Relaxed structures: P-62m Pt2Ge(10-10) on P6/mmm YB2(10-11)

2 cells of Pt2Ge(10-10) on 3 of YB2(10-11), with [1-210] along [1-10-1]; the film is strained by +3.0% and −3.3% in the plane and +0.1% along its normal. The learned potential PET-MAD placed the film on the substrate, for up to three pairs of terminations. DFT then relaxed up to 6 Å on each side of the interface, with the rest of the substrate held and the rest of the film rigid, and the same atoms of each slab alone.

The interface (36 B, 12 Ge, 24 Pt and 18 Y atoms), relaxed in r2SCAN+rVV10:
90
Lattice="-4.9437 -4.8007 0 4.9437 -4.8007 0 0 0 38.4" pbc="T T F"
B 0.003 -6.433 7.442
Y -3.295 -3.763 7.401
Y 0.001 -3.763 7.401
Y 3.296 -3.763 7.401
B -1.645 -1.632 7.442
B 1.65 -1.632 7.442
B -1.647 -5.883 7.907
B 1.649 -5.883 7.907
B 0.001 -1.083 7.907
B 0 -9.447 9.449
B -1.648 -4.646 9.449
B 1.648 -4.646 9.449
Y 0 -6.807 9.887
Y -1.648 -2.006 9.887
Y 1.648 -2.006 9.887
B -3.297 -4.107 10.174
B -0.001 -4.107 10.174
B 3.295 -4.107 10.174
B -1.647 -7.781 11.754
B 1.649 -7.781 11.754
B 0.001 -2.981 11.754
Y -1.648 -5.091 12.127
Y 1.648 -5.091 12.127
Y 0 -0.29 12.127
B 0 -7.208 12.51
B -1.648 -2.408 12.51
B 1.648 -2.408 12.51
B -3.296 -6.077 14.04
B 0 -6.077 14.04
B 3.296 -6.077 14.04
Y -3.296 -3.394 14.422
Y 0 -3.394 14.422
Y 3.296 -3.394 14.422
B -1.646 -5.521 14.805
B 1.646 -5.519 14.801
B 0 -0.716 14.801
B -0.002 -9.184 16.318
B -1.647 -4.391 16.326
B 1.654 -4.387 16.306
Y 0.006 -6.499 16.74
Y -1.644 -1.695 16.723
Y 1.65 -1.692 16.711
B -3.308 -3.857 17.092
B -0.012 -3.843 17.078
B 3.316 -3.829 17.063
B -1.67 -7.447 18.534
B 0.013 -2.695 18.545
B 1.665 -7.488 18.588
Y 1.678 -4.743 18.986
Y -0.016 -9.578 19.133
Y -1.68 -4.778 19.08
B -1.676 -2.162 19.193
B 1.645 -2.122 19.227
B 0.059 -6.887 19.376
Pt -1.572 -7.756 20.721
Pt 1.79 -7.831 20.843
Ge -0.213 -2.982 21.088
Pt 0.129 -5.49 21.167
Pt -3.551 -5.919 21.273
Ge 2.775 -5.296 21.586
Pt -1.413 -4.102 23.037
Pt 1.67 -3.546 23.016
Ge -1.365 -6.671 23.134
Ge -3.949 -4.242 23.156
Pt 1.364 -6.537 23.335
Pt -0.653 -1.326 23.278
Pt -0.911 -8.573 24.911
Pt -3.328 -6.277 24.968
Ge -0.183 -3.245 25.107
Pt -0.473 -5.802 25.32
Ge 2.358 -5.562 25.258
Pt -2.929 -3.52 25.376
Pt 1.866 -3.602 26.76
Pt -0.606 -1.201 26.76
Ge 0.317 -8.486 27.129
Ge -2.155 -6.085 27.129
Pt 1.454 -6.329 27.413
Pt -1.018 -3.928 27.413
Pt 3.656 -4.177 28.858
Pt 1.184 -1.777 28.858
Ge 0.997 -4.36 29.073
Ge -1.475 -1.96 29.073
Pt -0.837 -6.162 29.319
Pt -3.309 -3.761 29.319
Pt 1.734 -6.05 30.706
Pt -0.738 -3.65 30.706
Ge -0.144 -7.891 31.047
Ge -2.616 -5.491 31.047
Pt 2.246 -3.206 31.04
Pt -0.226 -0.805 31.04

The strained slab of P-62m Pt2Ge(10-10) alone (12 Ge and 24 Pt atoms), relaxed in r2SCAN+rVV10:
36
Lattice="-4.9437 -4.8007 0 4.9437 -4.8007 0 0 0 23.04" pbc="T T F"
Pt -2.494 -2.974 6.478
Ge 2.863 -5.379 6.582
Pt 0.349 -5.243 6.653
Ge -0.009 -2.834 6.716
Pt -0.23 -8.502 6.88
Pt -3.262 -5.891 7.1
Ge -1.175 -6.668 8.299
Pt 2.093 -3.699 8.28
Pt -1.299 -4.17 8.594
Pt 1.406 -6.611 8.719
Ge -3.911 -4.353 8.836
Pt -0.733 -1.357 8.911
Pt -3.235 -6.353 10.346
Pt -0.883 -8.552 10.407
Ge 2.36 -5.575 10.641
Ge -0.094 -3.26 10.556
Pt -0.434 -5.85 10.687
Pt -2.85 -3.51 10.856
Pt 1.902 -3.634 12.18
Pt -0.57 -1.234 12.18
Ge 0.354 -8.518 12.549
Ge -2.118 -6.118 12.549
Pt 1.49 -6.361 12.833
Pt -0.982 -3.961 12.833
Pt 3.692 -4.209 14.278
Pt 1.22 -1.809 14.278
Ge 1.033 -4.393 14.492
Ge -1.439 -1.992 14.492
Pt -0.801 -6.194 14.738
Pt -3.273 -3.793 14.738
Pt 1.77 -6.082 16.126
Pt -0.702 -3.682 16.126
Ge -0.108 -7.923 16.467
Ge -2.58 -5.523 16.467
Pt 2.282 -3.238 16.459
Pt -0.19 -0.838 16.459
